Relaxed structures from a DFT study of As on B's site at the coherent twin boundary on (111) in BN (F-43m)

They can include metastable forms and reference structures, such as a clean host or a free molecule. Learned potentials proposed many of the starting structures, and made any amorphous part.

A guest at one site (AsB191N192), relaxed in r2SCAN:
384
Lattice="7.6573 -4.4209 0 0 8.8419 0 0 0 33.382" pbc="T T T"
B 6.309 -2.145 0.008
B 2.645 0.03 0.008
B 6.361 2.116 0.008
B 1.349 2.276 0.008
B 5.013 4.451 0.008
B 1.297 6.537 0.008
N 3.825 -2.208 1.557
N 6.371 -2.196 1.564
N 0 0 1.575
N 2.57 0.002 1.564
N 5.105 0 1.561
N 1.287 2.225 1.564
N 3.833 2.213 1.557
N 6.374 2.195 1.564
N 0 4.417 1.557
N 2.553 4.421 1.561
N 5.087 4.423 1.564
N 1.284 6.616 1.564
B 5.098 -2.943 2.082
B 1.289 -0.743 2.072
B 3.835 -0.738 2.087
B 6.379 -0.73 2.087
B 0 1.488 2.072
B 2.56 1.478 2.082
B 5.101 1.469 2.087
B 1.279 3.691 2.087
B 3.822 3.683 2.087
B 6.369 3.677 2.072
B 0 5.886 2.082
B 2.557 5.89 2.087
N 5.103 -2.946 3.644
N 1.279 -0.738 3.637
N 3.831 -0.738 3.647
N 6.381 -0.734 3.647
N 0 1.477 3.637
N 2.554 1.475 3.644
N 5.103 1.473 3.647
N 1.277 3.687 3.647
N 3.827 3.683 3.647
N 6.379 3.683 3.637
N 0 5.893 3.644
N 2.555 5.894 3.647
B 6.381 -3.683 4.159
B 2.555 -1.474 4.164
B 5.106 -1.473 4.167
B 1.277 0.738 4.159
B 3.829 0.737 4.167
B 6.381 0.737 4.167
B 2.552 2.948 4.167
B 5.103 2.946 4.164
B 0 2.95 4.164
B 1.277 5.158 4.167
B 3.829 5.157 4.167
B 0 7.368 4.159
N 6.382 -3.684 5.722
N 2.553 -1.473 5.726
N 5.105 -1.473 5.727
N 1.276 0.737 5.722
N 3.829 0.737 5.727
N 6.381 0.738 5.727
N 0 2.948 5.726
N 2.552 2.948 5.727
N 5.105 2.948 5.726
N 1.276 5.159 5.727
N 3.829 5.158 5.727
N 0 7.369 5.722
B 3.829 -2.21 6.247
B 6.382 -2.21 6.245
B 0 0 6.243
B 2.552 0 6.245
B 5.105 0 6.247
B 1.276 2.211 6.245
B 3.829 2.211 6.247
B 6.381 2.211 6.245
B 0 4.421 6.247
B 2.553 4.421 6.247
B 5.106 4.421 6.245
B 1.276 6.632 6.245
N 3.829 -2.21 7.807
N 6.381 -2.211 7.806
N 0 0 7.805
N 2.552 0 7.806
N 5.105 0 7.807
N 1.276 2.21 7.806
N 3.829 2.211 7.807
N 6.382 2.211 7.806
N 0 4.421 7.807
N 2.553 4.421 7.807
N 5.106 4.421 7.806
N 1.276 6.632 7.806
B 5.105 -2.947 8.331
B 1.276 -0.736 8.331
B 3.829 -0.736 8.332
B 6.381 -0.737 8.332
B 0 1.474 8.331
B 2.553 1.474 8.331
B 5.105 1.474 8.332
B 1.276 3.684 8.332
B 3.829 3.685 8.332
B 6.382 3.685 8.331
B 0 5.895 8.331
B 2.552 5.895 8.332
N 5.105 -2.947 9.905
N 1.276 -0.736 9.905
N 3.829 -0.736 9.905
N 6.381 -0.737 9.905
N 0 1.474 9.905
N 2.553 1.474 9.905
N 5.105 1.474 9.905
N 1.276 3.684 9.905
N 3.829 3.685 9.905
N 6.381 3.685 9.905
N 0 5.895 9.905
N 2.553 5.895 9.905
B 3.829 -2.21 10.428
B 6.381 -2.21 10.428
B 0 0 10.428
B 2.553 0 10.428
B 5.105 0 10.428
B 1.276 2.211 10.428
B 3.829 2.211 10.428
B 6.381 2.211 10.428
B 0 4.421 10.428
B 2.553 4.421 10.428
B 5.105 4.421 10.428
B 1.276 6.632 10.428
N 3.829 -2.21 11.989
N 6.381 -2.21 11.989
N 0 0 11.989
N 2.553 0 11.989
N 5.105 0 11.989
N 1.276 2.211 11.989
N 3.829 2.211 11.989
N 6.381 2.211 11.989
N 0 4.421 11.989
N 2.553 4.421 11.989
N 5.105 4.421 11.989
N 1.276 6.632 11.989
B 6.381 -3.684 12.509
B 2.553 -1.473 12.509
B 5.105 -1.473 12.509
B 1.276 0.737 12.509
B 3.829 0.737 12.509
B 6.381 0.737 12.509
B 0 2.948 12.509
B 2.553 2.948 12.509
B 5.105 2.948 12.509
B 1.276 5.158 12.509
B 3.829 5.158 12.509
B 0 7.369 12.509
N 6.381 -3.684 14.07
N 2.553 -1.473 14.07
N 5.105 -1.473 14.07
N 1.276 0.737 14.07
N 3.829 0.737 14.07
N 6.381 0.737 14.07
N 0 2.948 14.07
N 2.553 2.948 14.07
N 5.105 2.948 14.07
N 1.276 5.158 14.07
N 3.829 5.158 14.07
N 0 7.369 14.07
B 5.105 -2.947 14.591
B 1.276 -0.736 14.591
B 3.829 -0.736 14.591
B 6.381 -0.736 14.591
B 0 1.474 14.591
B 2.553 1.474 14.591
B 5.105 1.474 14.591
B 1.276 3.684 14.591
B 3.829 3.684 14.591
B 6.381 3.685 14.591
B 0 5.895 14.591
B 2.553 5.895 14.591
N 5.105 -2.947 16.152
N 1.276 -0.736 16.152
N 3.829 -0.736 16.152
N 6.381 -0.736 16.152
N 0 1.474 16.152
N 2.553 1.474 16.152
N 5.105 1.474 16.152
N 1.276 3.684 16.152
N 3.829 3.685 16.152
N 6.381 3.685 16.152
N 0 5.895 16.152
N 2.553 5.895 16.152
B 3.829 -2.21 16.673
B 6.381 -2.21 16.673
B 0 0 16.673
B 2.553 0 16.673
B 5.105 0 16.673
B 1.276 2.211 16.673
B 3.829 2.211 16.673
B 6.381 2.211 16.673
B 0 4.421 16.673
B 2.553 4.421 16.673
B 5.105 4.421 16.673
B 1.276 6.632 16.673
N 3.829 -2.21 18.234
N 6.381 -2.21 18.234
N 0 0 18.234
N 2.553 0 18.234
N 5.105 0 18.234
N 1.276 2.211 18.234
N 3.829 2.211 18.234
N 6.381 2.211 18.234
N 0 4.421 18.234
N 2.553 4.421 18.234
N 5.105 4.421 18.234
N 1.276 6.632 18.234
B 6.381 -3.684 18.754
B 2.553 -1.473 18.754
B 5.105 -1.473 18.754
B 1.276 0.737 18.754
B 3.829 0.737 18.754
B 6.381 0.737 18.754
B 0 2.948 18.754
B 2.553 2.948 18.754
B 5.105 2.948 18.754
B 1.276 5.158 18.754
B 3.829 5.158 18.754
B 0 7.369 18.754
N 6.381 -3.684 20.315
N 2.553 -1.473 20.315
N 5.105 -1.473 20.315
N 1.276 0.737 20.315
N 3.829 0.737 20.315
N 6.381 0.737 20.315
N 0 2.948 20.315
N 2.553 2.948 20.315
N 5.105 2.948 20.315
N 1.276 5.158 20.315
N 3.829 5.158 20.315
N 0 7.369 20.315
B 5.105 -2.947 20.836
B 1.276 -0.736 20.836
B 3.829 -0.736 20.836
B 6.381 -0.736 20.836
B 0 1.474 20.836
B 2.553 1.474 20.836
B 5.105 1.474 20.836
B 1.276 3.684 20.836
B 3.829 3.685 20.836
B 6.381 3.685 20.836
B 0 5.895 20.836
B 2.553 5.895 20.836
N 5.105 -2.947 22.397
N 1.276 -0.736 22.397
N 3.829 -0.736 22.397
N 6.381 -0.736 22.397
N 0 1.474 22.397
N 2.553 1.474 22.397
N 5.105 1.474 22.397
N 1.276 3.684 22.397
N 3.829 3.685 22.397
N 6.381 3.685 22.397
N 0 5.895 22.397
N 2.553 5.895 22.397
B 3.829 -2.21 22.917
B 6.381 -2.21 22.917
B 0 0 22.918
B 2.553 0.001 22.917
B 5.105 0 22.917
B 1.277 2.211 22.917
B 3.829 2.211 22.917
B 6.381 2.211 22.917
B 0 4.421 22.917
B 2.553 4.421 22.917
B 5.105 4.422 22.917
B 1.276 6.632 22.917
N 3.829 -2.21 24.478
N 6.381 -2.21 24.478
N 0 0 24.479
N 2.553 0.001 24.478
N 5.105 0 24.478
N 1.277 2.211 24.478
N 3.829 2.211 24.478
N 6.382 2.211 24.478
N 0 4.421 24.478
N 2.553 4.421 24.478
N 5.105 4.422 24.478
N 1.276 6.632 24.478
B 6.382 -3.684 25.004
B 2.552 -1.473 25.003
B 5.105 -1.473 25.003
B 1.276 0.737 25.004
B 3.829 0.737 25.003
B 6.381 0.737 25.003
B 0 2.947 25.003
B 2.553 2.948 25.003
B 5.106 2.948 25.003
B 1.276 5.158 25.003
B 3.829 5.158 25.003
B 0 7.369 25.004
N 6.381 -3.684 26.578
N 2.551 -1.472 26.576
N 5.104 -1.473 26.577
N 1.276 0.737 26.578
N 3.83 0.738 26.577
N 6.382 0.736 26.577
N 0 2.946 26.576
N 2.554 2.948 26.577
N 5.107 2.949 26.576
N 1.276 5.157 26.577
N 3.828 5.159 26.577
N 0 7.369 26.578
B 3.826 -2.208 27.099
B 6.38 -2.21 27.1
B 0 0 27.104
B 2.553 0.002 27.1
B 5.105 0 27.101
B 1.278 2.211 27.1
B 3.832 2.213 27.099
B 6.382 2.21 27.1
B 0 4.418 27.099
B 2.553 4.421 27.101
B 5.105 4.423 27.1
B 1.276 6.631 27.1
N 3.823 -2.206 28.658
N 6.378 -2.21 28.659
N 0 0 28.668
N 2.555 0.003 28.66
N 5.105 0 28.663
N 1.28 2.211 28.659
N 3.835 2.215 28.658
N 6.383 2.208 28.66
N 0 4.414 28.658
N 2.553 4.421 28.663
N 5.103 4.424 28.66
N 1.275 6.629 28.66
B 5.095 -2.941 29.176
B 1.283 -0.74 29.181
B 3.826 -0.733 29.183
B 6.38 -0.74 29.183
B 0 1.482 29.181
B 2.563 1.48 29.176
B 5.109 1.475 29.183
B 1.278 3.681 29.183
B 3.832 3.688 29.183
B 6.375 3.681 29.181
B 0 5.883 29.176
B 2.549 5.896 29.183
N 5.082 -2.933 30.728
N 1.295 -0.747 30.744
N 3.827 -0.73 30.75
N 6.377 -0.742 30.75
N 0 1.496 30.744
N 2.576 1.487 30.728
N 5.112 1.473 30.75
N 1.281 3.679 30.75
N 3.831 3.691 30.75
N 6.363 3.674 30.744
N 0 5.868 30.728
N 2.546 5.894 30.75
B 6.358 -3.67 31.256
B 2.554 -1.474 31.27
B 5.092 -1.463 31.267
B 3.844 0.743 31.267
B 6.379 0.721 31.267
B 1.3 0.751 31.256
B 0 2.949 31.27
B 5.104 2.947 31.27
B 2.565 2.958 31.267
B 1.279 5.142 31.267
B 3.814 5.164 31.267
B 0 7.342 31.256
N 2.537 -1.464 32.848
N 5.065 -1.433 32.844
N 6.367 0.682 32.844
N 3.884 0.752 32.844
N 0 2.93 32.848
N 2.593 2.988 32.844
N 5.121 2.957 32.848
N 1.291 5.103 32.844
N 3.774 5.173 32.844
N 6.103 -3.523 32.862
N 1.555 0.898 32.862
N 0 7.047 32.862
As 0 0 32.996
B 3.807 -2.197 33.367
B 5.105 0 33.362
B 3.851 2.224 33.367
B 0 4.396 33.367
B 2.553 4.421 33.362

A guest at one site (AsB191N192), relaxed in r2SCAN:
384
Lattice="7.6573 -4.4209 0 0 8.8419 0 0 0 33.382" pbc="T T T"
As 0.001 0.334 0.106
N 2.549 -0.01 1.548
N 3.833 2.201 1.55
N 5.111 4.411 1.548
N 3.827 6.622 1.55
N 6.364 -2.22 1.564
N 5.106 -0.009 1.552
N 1.296 2.201 1.564
N 6.375 2.187 1.565
N 0.001 4.405 1.551
N 2.555 4.412 1.553
N 1.285 6.608 1.565
N 0.001 8.708 1.869
B 3.831 -0.749 2.075
B 6.376 -0.748 2.082
B 0.001 1.466 2.118
B 2.559 1.464 2.08
B 5.101 1.455 2.079
B 1.284 3.673 2.082
B 3.829 3.671 2.075
B 0.001 5.873 2.082
B 2.559 5.876 2.079
B 5.101 5.885 2.08
B 6.357 3.621 2.166
B 1.303 8.042 2.166
N 3.834 -0.754 3.647
N 6.383 -0.749 3.649
N 2.555 1.457 3.649
N 1.277 3.672 3.649
N 3.826 3.667 3.647
N 0.001 5.879 3.65
N 5.105 5.878 3.649
N 0.001 1.473 3.682
N 5.101 1.456 3.65
N 6.35 3.651 3.705
N 2.559 5.877 3.65
N 1.31 8.072 3.705
B 5.109 -1.488 4.168
B 1.285 0.722 4.189
B 3.829 0.719 4.17
B 6.38 0.722 4.17
B 0.001 2.939 4.182
B 2.552 2.933 4.168
B 5.09 2.924 4.196
B 1.28 5.143 4.17
B 3.831 5.14 4.17
B 6.375 5.143 4.189
B 0.001 7.345 4.197
B 2.57 7.345 4.196
N 5.108 -1.488 5.734
N 1.28 0.723 5.745
N 3.829 0.721 5.735
N 6.381 0.724 5.735
N 0.001 2.939 5.742
N 2.552 2.933 5.734
N 5.096 2.927 5.749
N 1.279 5.144 5.735
N 3.831 5.141 5.735
N 6.38 5.144 5.745
N 0.001 7.35 5.748
N 2.564 7.348 5.749
B 6.383 -2.222 6.259
B 2.557 -0.016 6.261
B 5.106 -0.014 6.254
B 1.278 2.199 6.259
B 3.825 2.194 6.261
B 6.379 2.194 6.262
B 0.001 4.41 6.257
B 2.554 4.407 6.254
B 5.103 4.405 6.261
B 1.281 6.615 6.262
B 3.835 6.615 6.261
B 0.001 8.828 6.261
N 6.383 -2.221 7.819
N 2.555 -0.013 7.82
N 5.106 -0.012 7.816
N 1.278 2.2 7.819
N 3.827 2.197 7.82
N 6.381 2.197 7.82
N 0.001 4.411 7.818
N 2.554 4.409 7.816
N 5.105 4.408 7.82
N 1.279 6.618 7.82
N 3.833 6.618 7.82
N 0.001 8.83 7.82
B 3.831 -0.749 8.342
B 6.383 -0.747 8.341
B 0.001 1.463 8.342
B 2.553 1.462 8.344
B 5.105 1.461 8.342
B 1.278 3.674 8.341
B 3.829 3.672 8.342
B 6.382 3.672 8.343
B 0.001 5.883 8.343
B 2.555 5.882 8.342
B 5.107 5.883 8.344
B 1.278 8.093 8.343
N 3.83 -0.746 9.915
N 6.383 -0.746 9.914
N 0.001 1.465 9.915
N 2.553 1.464 9.916
N 5.106 1.464 9.915
N 1.278 3.675 9.914
N 3.83 3.675 9.915
N 6.382 3.675 9.915
N 0.001 5.886 9.915
N 2.554 5.885 9.915
N 5.107 5.885 9.916
N 1.278 8.096 9.915
B 6.383 -2.219 10.437
B 2.554 -0.009 10.437
B 5.106 -0.009 10.437
B 1.277 2.202 10.437
B 3.83 2.202 10.437
B 6.382 2.202 10.437
B 0.001 4.413 10.437
B 2.554 4.412 10.437
B 5.106 4.412 10.437
B 1.278 6.623 10.437
B 3.83 6.623 10.437
B 0.001 8.833 10.437
N 6.383 -2.217 11.996
N 2.554 -0.007 11.996
N 5.106 -0.006 11.996
N 1.278 2.204 11.996
N 3.83 2.204 11.996
N 6.382 2.204 11.996
N 0.001 4.415 11.996
N 2.554 4.415 11.996
N 5.106 4.414 11.996
N 1.278 6.625 11.996
N 3.83 6.625 11.996
N 0.001 8.836 11.996
B 5.106 -1.479 12.515
B 1.278 0.731 12.515
B 3.83 0.731 12.515
B 6.382 0.731 12.515
B 0.001 2.942 12.515
B 2.554 2.942 12.515
B 5.106 2.942 12.515
B 1.278 5.152 12.515
B 3.83 5.152 12.515
B 6.382 5.152 12.515
B 0.001 7.362 12.515
B 2.554 7.362 12.515
N 5.106 -1.477 14.075
N 1.278 0.733 14.075
N 3.83 0.733 14.075
N 6.382 0.733 14.075
N 0.001 2.944 14.075
N 2.554 2.944 14.075
N 5.106 2.944 14.075
N 1.278 5.154 14.075
N 3.83 5.154 14.075
N 6.382 5.154 14.075
N 0.001 7.365 14.075
N 2.554 7.365 14.075
B 3.83 -0.74 14.594
B 6.382 -0.74 14.594
B 0.001 1.471 14.594
B 2.554 1.471 14.594
B 5.106 1.471 14.594
B 1.278 3.681 14.594
B 3.83 3.681 14.594
B 6.382 3.681 14.594
B 0.001 5.892 14.594
B 2.554 5.892 14.594
B 5.106 5.892 14.594
B 1.278 8.102 14.594
N 5.106 -2.948 16.154
N 1.278 -0.738 16.154
N 3.83 -0.738 16.154
N 6.382 -0.738 16.154
N 0.001 1.473 16.154
N 2.554 1.473 16.154
N 5.106 1.473 16.154
N 1.278 3.683 16.154
N 3.83 3.683 16.154
N 6.382 3.683 16.154
N 0.001 5.894 16.154
N 2.554 5.894 16.154
B 3.83 -2.211 16.673
B 6.382 -2.211 16.673
B 0.001 0 16.673
B 2.554 0 16.673
B 5.106 0 16.673
B 1.278 2.21 16.673
B 3.83 2.21 16.673
B 6.382 2.21 16.673
B 0.001 4.421 16.673
B 2.554 4.421 16.673
B 5.106 4.421 16.673
B 1.278 6.631 16.673
N 3.83 -2.208 18.233
N 6.382 -2.208 18.233
N 0.001 0.002 18.233
N 2.554 0.002 18.233
N 5.106 0.002 18.233
N 1.278 2.213 18.233
N 3.83 2.213 18.233
N 6.382 2.213 18.233
N 0.001 4.423 18.233
N 2.554 4.423 18.233
N 5.106 4.423 18.233
N 1.278 6.634 18.233
B 6.382 -3.681 18.752
B 2.554 -1.471 18.752
B 5.106 -1.471 18.752
B 1.278 0.74 18.752
B 3.83 0.74 18.752
B 6.382 0.74 18.752
B 0.001 2.95 18.752
B 2.554 2.95 18.752
B 5.106 2.95 18.752
B 1.278 5.161 18.752
B 3.83 5.161 18.752
B 0.001 7.371 18.752
N 6.383 -3.679 20.312
N 2.554 -1.469 20.312
N 5.106 -1.469 20.312
N 1.278 0.742 20.312
N 3.83 0.742 20.312
N 6.382 0.742 20.312
N 0.001 2.952 20.312
N 2.554 2.952 20.312
N 5.106 2.952 20.312
N 1.278 5.163 20.312
N 3.83 5.163 20.312
N 0.001 7.373 20.312
B 5.106 -2.942 20.831
B 1.278 -0.731 20.831
B 3.83 -0.731 20.831
B 6.382 -0.731 20.831
B 0.001 1.479 20.831
B 2.554 1.479 20.831
B 5.106 1.479 20.831
B 1.278 3.69 20.831
B 3.83 3.69 20.831
B 6.383 3.69 20.831
B 0.001 5.9 20.831
B 2.554 5.9 20.831
N 5.106 -2.939 22.391
N 1.278 -0.729 22.391
N 3.83 -0.729 22.391
N 6.383 -0.729 22.391
N 0.001 1.481 22.391
N 2.554 1.482 22.391
N 5.106 1.481 22.391
N 1.278 3.692 22.391
N 3.83 3.692 22.391
N 6.383 3.692 22.391
N 0.001 5.902 22.391
N 2.554 5.902 22.391
B 3.83 -2.202 22.91
B 6.383 -2.202 22.91
B 0.001 0.008 22.91
B 2.554 0.009 22.91
B 5.106 0.008 22.91
B 1.278 2.219 22.91
B 3.83 2.219 22.91
B 6.383 2.219 22.91
B 0.001 4.429 22.91
B 2.554 4.429 22.91
B 5.106 4.43 22.91
B 1.277 6.64 22.91
N 3.83 -2.2 24.469
N 6.383 -2.2 24.47
N 0.001 0.011 24.47
N 2.554 0.011 24.469
N 5.107 0.011 24.469
N 1.278 2.221 24.47
N 3.83 2.221 24.469
N 6.383 2.221 24.469
N 0.001 4.431 24.47
N 2.554 4.431 24.469
N 5.106 4.432 24.469
N 1.277 6.642 24.469
B 6.383 -3.672 24.993
B 2.553 -1.462 24.992
B 5.106 -1.462 24.993
B 1.277 0.749 24.993
B 3.831 0.748 24.993
B 6.383 0.748 24.993
B 0.001 2.959 24.994
B 2.554 2.959 24.993
B 5.107 2.959 24.992
B 1.277 5.168 24.993
B 3.829 5.169 24.993
B 0.001 7.379 24.993
N 6.383 -3.67 26.566
N 2.551 -1.459 26.562
N 5.105 -1.46 26.566
N 6.383 0.749 26.567
N 1.277 0.751 26.566
N 3.831 0.751 26.565
N 0.001 2.962 26.567
N 2.555 2.961 26.566
N 5.109 2.961 26.562
N 1.277 5.17 26.567
N 3.829 5.171 26.565
N 0.001 7.381 26.566
B 3.825 -2.194 27.083
B 6.383 -2.195 27.089
B 0.001 0.014 27.088
B 2.554 0.014 27.086
B 5.106 0.014 27.089
B 1.277 2.226 27.089
B 3.835 2.227 27.083
B 6.384 2.223 27.087
B 0.001 4.434 27.091
B 2.554 4.434 27.089
B 5.106 4.435 27.086
B 1.276 6.644 27.087
N 3.819 -2.19 28.637
N 6.381 -2.193 28.648
N 0.001 0.014 28.649
N 2.556 0.017 28.643
N 1.279 2.228 28.648
N 3.841 2.231 28.637
N 6.384 2.224 28.647
N 5.105 4.438 28.643
N 1.276 6.645 28.647
N 5.106 0.015 28.651
N 0.001 4.436 28.654
N 2.554 4.436 28.651
B 5.089 -2.92 29.15
B 2.571 1.501 29.15
B 1.279 -0.726 29.162
B 3.827 -0.719 29.167
B 6.382 -0.721 29.174
B 0.001 1.49 29.17
B 5.112 1.489 29.168
B 1.278 3.7 29.174
B 3.833 3.702 29.167
B 6.381 3.695 29.162
B 0.001 5.909 29.172
B 2.549 5.91 29.168
N 5.071 -2.912 30.688
N 1.286 -0.727 30.722
N 3.827 -0.716 30.735
N 6.381 -0.721 30.74
N 0.001 1.485 30.738
N 2.589 1.509 30.688
N 5.116 1.489 30.734
N 1.279 3.7 30.74
N 3.833 3.705 30.735
N 6.374 3.694 30.722
N 0.001 5.912 30.741
N 2.544 5.91 30.734
B 1.347 0.755 31.188
B 6.313 5.176 31.188
B 2.556 -1.463 31.258
B 5.097 -1.45 31.254
B 3.85 0.757 31.251
B 6.387 0.751 31.266
B 0.001 2.963 31.26
B 2.563 2.971 31.254
B 5.104 2.958 31.258
B 1.273 5.172 31.266
B 3.81 5.178 31.251
B 0.001 7.389 31.252
N 1.554 0.786 32.669
N 6.106 5.207 32.669
N 2.563 -1.472 32.831
N 5.091 -1.443 32.831
N 3.887 0.75 32.832
N 6.392 0.747 32.839
N 5.097 2.949 32.831
N 0.001 2.961 32.817
N 2.569 2.978 32.831
N 1.268 5.168 32.839
N 3.773 5.171 32.832
N 0.001 7.354 32.832
B 2.644 -0.005 33.327
B 5.016 4.416 33.327
B 3.822 -2.206 33.361
B 6.358 -2.19 33.35
B 5.124 0.014 33.36
B 1.302 2.231 33.35
B 3.838 2.215 33.361
B 6.373 2.213 33.372
B 0.001 4.428 33.358
B 2.536 4.434 33.36
B 1.287 6.634 33.372
